Relaxed structures from a DFT study of F on O's site in amorphous Ga-Zn oxide (Ga:Zn = 1:2)

They can include metastable forms and reference structures, such as a clean host or a free molecule. Learned potentials proposed many of the starting structures, and made any amorphous part.

A periodic cell (FGa24O83Zn48, charge +1), relaxed in r2SCAN:
156
Lattice="12.448 0 0 0 12.448 0 0 0 12.448" pbc="T T T"
Zn 12.303 10.471 0.04
O 6.448 0.016 0.078
Zn 8.944 2.693 0.196
Ga 8.309 12.252 0.191
Zn 6.451 4.314 0.262
Ga 8.999 5.747 0.337
O 10.806 5.886 0.286
Zn 9.334 8.982 0.283
O 11.367 12.141 0.256
Ga 11.72 4.304 0.357
Zn 4.773 7.248 0.447
O 10.808 2.777 0.701
Zn 11.9 7.389 0.753
O 2.94 7.576 0.814
O 3.044 12.342 0.765
Ga 2.506 1.657 0.856
Zn 12.071 1.364 1.044
O 7.097 2.631 0.952
O 5.745 8.985 1.057
Zn 5.575 1.334 1.241
O 4.053 2.604 1.16
O 6.081 5.994 1.194
O 0.689 4.716 1.393
Zn 7.193 7.657 1.392
Zn 2.135 10.762 1.502
O 8.926 12.038 1.873
O 8.699 5.284 2.138
O 8.669 8.637 2.062
O 0.256 10.687 2.11
Zn 10.739 11.425 2.151
O 1.308 1.944 2.292
Zn 2.685 6.884 2.637
O 12.32 7.808 2.559
Ga 4.957 9.345 2.692
O 3.301 10.115 2.837
Zn 7.373 2.522 2.895
Zn 6.896 5.435 2.933
O 6.3 0.873 3.043
Zn 4.243 3.489 2.974
Ga 1.054 3.973 2.988
Zn 7.51 11.779 3.123
F 11.397 0.641 3.222
O 9.233 2.523 3.191
O 2.79 4.794 3.176
O 4.499 7.608 3.203
Zn 9.789 4.355 3.448
Ga 12.343 9.444 3.407
O 6.18 10.464 3.476
O 6.058 3.822 3.658
O 10.569 10.04 3.668
Ga 9.186 8.607 3.766
O 11.753 4.552 3.941
Zn 11.905 6.49 3.944
Ga 1.892 1.364 3.953
O 7.127 6.882 4.213
Ga 9.994 1.33 4.271
O 3.71 1.95 4.266
Zn 3.351 11.18 4.322
O 1.59 6.837 4.39
O 10.146 7.235 4.577
O 1.712 12.177 4.633
Zn 5.419 0.955 4.738
O 1.294 2.968 4.684
Ga 5.437 7.326 4.779
O 8.956 12.358 4.811
Zn 2.802 5.472 5.032
O 0.592 9.522 5.143
O 8.319 9.415 5.187
O 8.574 4.34 5.338
Zn 8.512 6.27 5.44
Zn 6.486 10.258 5.376
Zn 9.819 10.729 5.396
Zn 6.729 3.647 5.53
Zn 12.114 3.491 5.595
O 4.627 5.912 5.58
O 4.622 11.796 5.567
O 10.757 2.094 5.742
O 5.219 8.852 5.726
Ga 1.125 7.89 5.848
Zn 2.978 2.7 5.947
O 6.73 1.666 6.052
Zn 0.852 11.295 6.14
O 12.197 6.875 6.523
Zn 10.597 7.911 6.51
Zn 8.173 0.447 6.563
Zn 9.527 3.386 6.774
O 2.816 4.433 6.761
Zn 3.879 9.277 6.977
O 10.285 9.801 7.048
O 7.33 11.114 7.013
O 8.782 7.264 7.079
O 2.449 7.952 7.095
Ga 3.629 12.244 7.054
O 5.762 3.864 7.247
Ga 4.53 5.162 7.243
O 2.484 10.786 7.247
O 2.719 1.359 7.258
Zn 8.252 9.171 7.324
O 11.939 12.125 7.312
O 12.425 3.058 7.466
O 9.438 1.474 7.836
Ga 11.419 1.466 7.759
Zn 5.966 2.045 7.869
O 10.142 4.764 7.923
Zn 1.577 3.87 8.157
Zn 11.813 5.789 8.163
O 4.992 0.327 8.259
Ga 11.231 10.72 8.349
O 5.005 9.845 8.442
Ga 6.105 11.273 8.398
Ga 9.168 6.2 8.572
O 4.137 6.229 8.651
Ga 2.495 7.072 8.681
O 1.2 5.765 9.004
Zn 2.971 1.195 9.226
O 10.69 7.053 9.213
O 0 9.656 9.201
Zn 1.8 10.322 9.163
O 7.919 9.034 9.299
O 7.593 5.874 9.39
Zn 8.574 1.152 9.518
O 6.96 2.245 9.564
O 11.755 1.434 9.686
O 2.154 2.897 9.723
O 10.077 11.339 9.676
O 7.233 11.929 9.728
O 2.662 8.431 9.979
O 2.264 11.985 9.956
Zn 7.238 4.116 10.055
Zn 4.62 9.064 10.129
Ga 8.46 10.55 10.104
Zn 11.621 8.231 10.335
Zn 7.301 7.492 10.435
Zn 4.639 5.83 10.488
Ga 0.555 2.463 10.554
Zn 6.029 0.919 10.734
Zn 10.867 0.258 10.935
Ga 1.271 5.475 10.925
O 4.131 1.29 10.969
O 5.491 4.194 11.023
O 5.4 7.538 11.011
O 12.42 4.176 11.05
Zn 3.763 3.28 11.229
O 4.623 10.656 11.228
O 2.981 5.115 11.334
Ga 3.347 11.937 11.419
O 9.049 1.017 11.452
O 0.64 7.152 11.502
O 8.362 4.357 11.759
Ga 2.086 8.3 11.815
O 8.234 10.466 11.952
O 1.089 1.725 12.139
O 8.305 7.361 12.144
O 11.144 8.956 12.128
O 1.702 10.052 12.138
Zn 6.082 10.517 12.428

A periodic cell (FGa24O83Zn48, charge +1), relaxed in HSE06:
156
Lattice="12.448 0 0 0 12.448 0 0 0 12.448" pbc="T T T"
O 6.449 0.017 0.068
Zn 12.303 10.458 0.059
Zn 8.943 2.695 0.186
Ga 8.302 12.248 0.185
Zn 6.451 4.322 0.26
Ga 8.998 5.745 0.348
O 10.802 5.877 0.304
Zn 9.322 8.976 0.272
O 11.381 12.14 0.261
Ga 11.72 4.303 0.355
Zn 4.786 7.264 0.448
O 10.81 2.78 0.691
O 3.037 12.343 0.747
Zn 11.892 7.386 0.756
O 2.945 7.561 0.806
Ga 2.504 1.651 0.861
O 7.094 2.633 0.946
Zn 12.077 1.372 1.03
O 5.754 8.991 1.065
Zn 5.579 1.334 1.236
O 4.046 2.594 1.162
O 6.083 5.998 1.203
O 0.687 4.696 1.39
Zn 7.198 7.66 1.396
Zn 2.148 10.75 1.489
O 8.923 12.025 1.858
O 8.694 5.281 2.142
O 8.689 8.617 2.061
O 0.268 10.684 2.113
Zn 10.746 11.437 2.156
O 1.311 1.935 2.293
Zn 2.697 6.875 2.635
O 12.316 7.813 2.563
Ga 4.969 9.355 2.698
O 3.331 10.146 2.825
Zn 7.366 2.523 2.883
Zn 6.89 5.43 2.938
O 6.296 0.872 3.039
Zn 4.232 3.483 2.975
Ga 1.047 3.974 2.989
Zn 7.512 11.789 3.118
F 11.388 0.64 3.241
O 9.223 2.522 3.198
O 2.778 4.793 3.182
O 4.494 7.625 3.207
Ga 12.349 9.446 3.405
Zn 9.783 4.35 3.455
O 6.205 10.453 3.478
O 6.052 3.815 3.658
O 10.579 10.041 3.665
Ga 9.211 8.61 3.756
Ga 1.895 1.366 3.948
O 11.76 4.552 3.937
Zn 11.912 6.491 3.949
O 7.102 6.866 4.227
Ga 9.984 1.335 4.274
O 3.704 1.948 4.269
Zn 3.338 11.189 4.325
O 1.585 6.849 4.399
O 10.148 7.233 4.572
O 1.71 12.19 4.637
Zn 5.42 0.956 4.737
O 1.296 2.963 4.674
Ga 5.42 7.324 4.781
O 8.959 12.36 4.813
Zn 2.783 5.473 5.035
O 0.596 9.529 5.138
O 8.339 9.395 5.181
O 8.57 4.351 5.35
Zn 8.502 6.285 5.441
Zn 6.505 10.225 5.372
Zn 9.814 10.725 5.387
Zn 6.73 3.648 5.53
Zn 12.118 3.458 5.584
O 4.601 5.924 5.585
O 4.619 11.802 5.563
O 10.734 2.105 5.739
O 5.213 8.849 5.723
Ga 1.128 7.904 5.851
Zn 2.969 2.69 5.953
O 6.735 1.666 6.053
Zn 0.861 11.306 6.147
O 12.199 6.905 6.529
Zn 10.59 7.923 6.489
Zn 8.175 0.446 6.559
Zn 9.536 3.399 6.779
O 2.802 4.425 6.757
Zn 3.888 9.27 6.989
O 10.287 9.812 7.048
O 7.34 11.102 7.008
O 8.793 7.264 7.085
O 2.442 7.961 7.105
Ga 3.644 12.239 7.056
O 5.732 3.857 7.229
Ga 4.511 5.156 7.233
O 2.738 1.349 7.263
Zn 8.27 9.169 7.339
O 2.493 10.793 7.25
O 11.941 12.128 7.324
O 12.425 3.033 7.461
O 9.448 1.468 7.842
Ga 11.417 1.462 7.78
Zn 5.969 2.048 7.864
O 10.155 4.772 7.928
Zn 1.562 3.871 8.159
Zn 11.81 5.829 8.168
O 5.007 0.316 8.251
Ga 11.227 10.724 8.35
O 5.018 9.842 8.445
Ga 6.115 11.267 8.386
O 4.124 6.22 8.64
Ga 9.178 6.2 8.573
Ga 2.493 7.07 8.68
O 1.197 5.769 9.003
Zn 2.947 1.192 9.226
O 10.682 7.057 9.235
O 12.442 9.666 9.202
Zn 1.793 10.328 9.164
O 7.924 9.04 9.309
O 7.606 5.873 9.386
Zn 8.573 1.156 9.519
O 6.965 2.249 9.556
O 11.755 1.435 9.702
O 2.141 2.896 9.722
O 10.08 11.332 9.681
O 7.238 11.927 9.715
O 2.662 8.417 9.983
O 2.265 11.982 9.966
Zn 7.239 4.122 10.065
Zn 4.611 9.067 10.129
Ga 8.46 10.556 10.102
Zn 11.626 8.24 10.341
Zn 7.302 7.485 10.434
Zn 4.632 5.834 10.477
Ga 0.55 2.47 10.562
Zn 6.031 0.917 10.716
Zn 10.864 0.25 10.943
Ga 1.267 5.475 10.92
O 4.135 1.293 10.955
O 5.49 4.203 11.021
O 5.4 7.538 11.007
O 12.42 4.181 11.052
Zn 3.763 3.288 11.214
O 4.619 10.656 11.23
O 2.974 5.117 11.316
Ga 3.363 11.952 11.41
O 9.048 1.01 11.454
O 0.641 7.146 11.505
O 8.361 4.363 11.766
Ga 2.087 8.285 11.817
O 8.229 10.468 11.944
O 1.097 1.745 12.141
O 8.302 7.35 12.148
O 11.139 8.952 12.138
O 1.695 10.026 12.145
Zn 6.082 10.516 12.419

A periodic cell (FGa24O83Zn48, charge -1), relaxed in r2SCAN:
156
Lattice="12.448 0 0 0 12.448 0 0 0 12.448" pbc="T T T"
Zn 5.971 10.537 0.009
O 10.842 5.879 0.142
Zn 12.328 10.454 0.088
O 6.42 12.444 0.133
Zn 8.946 2.683 0.166
Ga 8.273 12.211 0.216
Zn 6.48 4.326 0.278
Ga 9.041 5.769 0.29
Zn 9.373 8.998 0.258
O 11.337 12.099 0.287
Ga 11.743 4.295 0.377
Zn 4.742 7.217 0.402
O 10.813 2.756 0.589
Zn 11.931 7.338 0.748
O 3.147 12.203 0.74
O 2.924 7.547 0.826
O 7.087 2.592 0.884
Zn 12.08 1.354 0.977
O 6.131 6.05 1.117
O 5.665 8.989 1.066
O 3.994 2.584 1.219
Zn 5.546 1.352 1.278
Zn 7.179 7.738 1.255
Ga 2.524 1.4 1.396
O 0.582 4.787 1.541
Zn 2.203 10.654 1.514
O 8.874 11.995 1.898
O 8.63 8.68 2.02
O 8.822 5.364 2.109
O 0.287 10.69 2.13
Zn 10.704 11.394 2.142
O 0.895 1.921 2.399
Zn 2.647 6.729 2.611
O 12.297 7.781 2.558
Ga 4.841 9.248 2.713
Zn 7.378 2.593 2.835
Zn 7.025 5.609 2.859
Ga 1.004 3.806 3.025
O 3.278 10.134 2.96
O 6.287 0.934 3.114
O 9.246 2.531 3.076
Zn 4.307 3.476 3.109
O 3.003 0.787 3.21
O 2.737 4.704 3.207
O 4.473 7.504 3.205
Zn 7.476 11.819 3.182
F 11.268 0.493 3.331
Ga 12.336 9.426 3.394
O 5.959 10.609 3.416
O 6.203 4.004 3.452
Zn 9.772 4.358 3.511
O 10.543 9.998 3.621
Ga 9.124 8.58 3.735
Zn 4.114 11.745 3.651
Zn 11.933 6.434 3.944
O 11.758 4.498 4.034
Ga 1.345 0.907 4.103
Ga 9.886 1.35 4.247
O 7.151 6.995 4.212
O 1.595 6.826 4.404
O 10.128 7.244 4.558
O 1.339 2.784 4.718
Ga 5.424 7.3 4.792
O 8.88 12.356 4.804
O 4.543 2.748 4.94
Zn 5.649 1.171 4.955
Zn 2.779 5.415 5.051
O 8.25 9.491 5.098
O 0.556 9.57 5.123
O 8.497 4.383 5.261
Zn 6.417 10.328 5.348
Zn 9.809 10.732 5.317
Zn 6.485 3.751 5.445
Zn 8.499 6.281 5.449
O 4.749 11.945 5.506
Zn 12.15 3.348 5.622
O 4.637 5.874 5.592
O 10.62 2.15 5.693
O 5.213 8.863 5.684
Ga 1.13 7.947 5.816
Zn 2.93 2.659 5.887
Zn 0.921 11.567 5.862
O 7.044 1.8 6.205
O 12.197 6.934 6.508
Zn 10.591 7.95 6.462
Zn 8.307 0.415 6.663
Zn 9.471 3.422 6.686
O 2.751 4.45 6.804
Zn 3.829 9.363 6.87
Ga 3.65 12.308 6.926
O 10.246 9.835 7
O 7.324 11.116 7.026
O 8.768 7.321 7.061
O 2.436 7.998 7.09
O 2.47 10.872 7.096
O 2.661 1.351 7.247
Ga 4.483 5.106 7.261
Zn 8.215 9.222 7.291
O 5.869 3.981 7.37
O 11.994 12.133 7.356
O 12.398 2.994 7.513
O 10.124 4.803 7.836
O 9.558 1.398 7.943
Ga 11.488 1.418 7.943
Zn 6.059 2.13 7.886
Zn 11.819 5.808 8.113
O 5.003 0.405 8.184
Zn 1.571 3.781 8.193
Ga 11.241 10.711 8.301
O 4.95 9.901 8.379
Ga 6.067 11.323 8.391
Ga 9.173 6.231 8.541
O 4.112 6.217 8.653
Ga 2.479 7.071 8.653
O 1.185 5.751 9.001
Zn 1.757 10.456 9
O 0.026 9.642 9.139
Zn 3.106 1.227 9.189
O 10.702 7.064 9.19
O 7.879 9.047 9.276
O 7.621 5.893 9.391
Zn 8.593 1.155 9.555
O 7.01 2.264 9.616
O 10.093 11.269 9.682
O 7.222 11.943 9.724
O 11.865 1.373 9.835
O 2.202 2.864 9.758
O 2.299 12.019 9.908
O 2.668 8.389 9.977
Zn 7.207 4.151 10.057
Zn 4.589 9.067 10.061
Ga 8.437 10.549 10.094
Zn 11.665 8.226 10.317
Zn 7.272 7.508 10.407
Zn 4.6 5.777 10.479
Ga 0.723 2.341 10.729
Zn 6.077 0.946 10.779
Ga 1.297 5.43 10.905
Zn 10.848 0.192 10.956
O 4.198 1.282 10.959
O 5.375 7.531 10.972
O 0.082 4.078 11.125
O 5.477 4.176 11.069
O 4.636 10.677 11.135
O 2.988 5.09 11.407
Ga 3.367 11.991 11.384
O 9.037 0.963 11.48
Zn 3.767 3.214 11.539
O 0.65 7.111 11.483
O 8.36 4.368 11.76
Ga 2.091 8.261 11.791
O 8.222 10.449 11.941
O 8.343 7.384 12.086
O 11.179 8.936 12.122
O 1.696 9.994 12.159
O 1.295 1.62 12.301

A periodic cell (FGa24O83Zn48, charge -1), relaxed in HSE06:
156
Lattice="12.448 0 0 0 12.448 0 0 0 12.448" pbc="T T T"
Zn 12.332 10.44 0.105
O 6.422 12.443 0.125
Zn 8.948 2.684 0.155
O 10.834 5.872 0.161
Zn 9.363 8.99 0.239
Ga 8.267 12.206 0.213
Zn 6.484 4.335 0.277
Ga 9.037 5.768 0.299
O 11.354 12.098 0.295
Ga 11.742 4.296 0.372
Zn 4.758 7.229 0.404
O 10.814 2.761 0.585
O 3.13 12.212 0.721
Zn 11.925 7.334 0.751
O 2.932 7.523 0.824
O 7.085 2.594 0.875
Zn 12.087 1.366 0.968
O 6.138 6.054 1.131
O 5.676 8.993 1.074
O 3.993 2.583 1.213
Zn 5.55 1.354 1.272
Zn 7.187 7.74 1.265
Ga 2.524 1.404 1.388
O 0.577 4.775 1.537
Zn 2.208 10.658 1.501
O 8.872 11.979 1.887
O 8.656 8.663 2.014
O 8.813 5.364 2.11
O 0.295 10.688 2.135
Zn 10.715 11.413 2.149
O 0.9 1.922 2.396
Zn 2.654 6.723 2.615
O 12.296 7.784 2.563
Ga 4.848 9.253 2.714
Zn 7.373 2.589 2.82
Zn 7.018 5.595 2.871
O 3.292 10.141 2.94
Ga 0.996 3.804 3.021
O 6.284 0.931 3.106
O 9.239 2.53 3.076
Zn 4.297 3.472 3.116
O 3.006 0.787 3.193
O 2.726 4.701 3.21
O 4.462 7.521 3.213
Zn 7.473 11.822 3.172
F 11.263 0.5 3.36
Ga 12.348 9.425 3.393
O 5.97 10.597 3.424
O 6.198 3.988 3.454
Zn 9.77 4.355 3.506
O 10.56 10.006 3.622
Ga 9.163 8.597 3.719
Zn 4.101 11.739 3.662
O 11.762 4.495 4.031
Zn 11.943 6.434 3.951
Ga 1.353 0.907 4.085
Ga 9.867 1.356 4.25
O 7.114 6.985 4.215
O 1.589 6.831 4.417
O 10.133 7.252 4.552
O 1.341 2.775 4.707
Ga 5.401 7.298 4.797
O 8.876 12.359 4.804
Zn 5.651 1.174 4.949
O 4.537 2.742 4.941
Zn 2.762 5.412 5.053
O 8.267 9.475 5.082
O 0.566 9.567 5.118
O 8.491 4.419 5.248
Zn 6.431 10.295 5.343
Zn 9.8 10.733 5.309
Zn 6.487 3.749 5.444
Zn 8.484 6.321 5.435
O 4.745 11.955 5.5
Zn 12.154 3.3 5.608
O 4.612 5.88 5.595
O 10.578 2.175 5.689
O 5.209 8.854 5.695
Ga 1.135 7.954 5.825
Zn 2.925 2.653 5.885
Zn 0.927 11.568 5.859
O 7.048 1.8 6.199
Zn 10.585 7.964 6.445
O 12.195 6.96 6.515
Zn 8.313 0.418 6.661
Zn 9.491 3.492 6.652
O 2.739 4.439 6.801
Zn 3.834 9.354 6.891
Ga 3.664 12.314 6.924
O 10.243 9.849 6.999
O 7.326 11.103 7.019
O 8.777 7.325 7.065
O 2.427 8.004 7.108
O 2.483 10.884 7.095
Ga 4.468 5.094 7.249
O 2.68 1.35 7.251
Zn 8.226 9.223 7.306
O 5.855 3.979 7.357
O 12.013 12.126 7.382
O 12.39 2.963 7.506
O 10.136 4.817 7.849
Zn 6.071 2.133 7.88
O 9.576 1.33 7.959
Ga 11.488 1.402 7.972
Zn 11.82 5.849 8.124
O 5.016 0.398 8.177
Zn 1.552 3.776 8.189
Ga 11.228 10.712 8.305
O 4.958 9.899 8.389
Ga 6.072 11.316 8.379
Ga 9.182 6.242 8.543
O 4.104 6.197 8.641
Ga 2.482 7.06 8.658
O 1.183 5.749 9.001
Zn 1.71 10.537 8.959
O 0.024 9.657 9.137
Zn 3.099 1.24 9.191
O 10.697 7.079 9.205
O 7.883 9.049 9.285
O 7.637 5.891 9.388
Zn 8.593 1.151 9.559
O 7.02 2.266 9.608
O 10.097 11.248 9.701
O 7.222 11.937 9.713
O 2.184 2.866 9.754
O 11.864 1.37 9.855
O 2.294 12.04 9.92
O 2.689 8.327 10.009
Zn 7.21 4.156 10.067
Zn 4.57 9.065 10.068
Ga 8.432 10.551 10.094
Zn 11.678 8.236 10.325
Zn 7.271 7.5 10.406
Zn 4.591 5.78 10.47
Ga 0.719 2.349 10.733
Zn 6.082 0.945 10.764
Ga 1.295 5.427 10.902
Zn 10.845 0.18 10.967
O 4.206 1.287 10.95
O 5.379 7.527 10.973
O 0.078 4.082 11.125
O 5.48 4.186 11.071
O 4.627 10.676 11.14
O 2.983 5.086 11.395
Ga 3.379 12.004 11.377
O 9.037 0.953 11.484
O 0.647 7.1 11.49
Zn 3.775 3.223 11.554
O 8.362 4.372 11.765
Ga 2.092 8.237 11.801
O 8.213 10.449 11.936
O 8.338 7.375 12.09
O 11.177 8.932 12.131
O 1.691 9.962 12.169
O 1.298 1.647 12.304
Zn 5.972 10.532 12.443
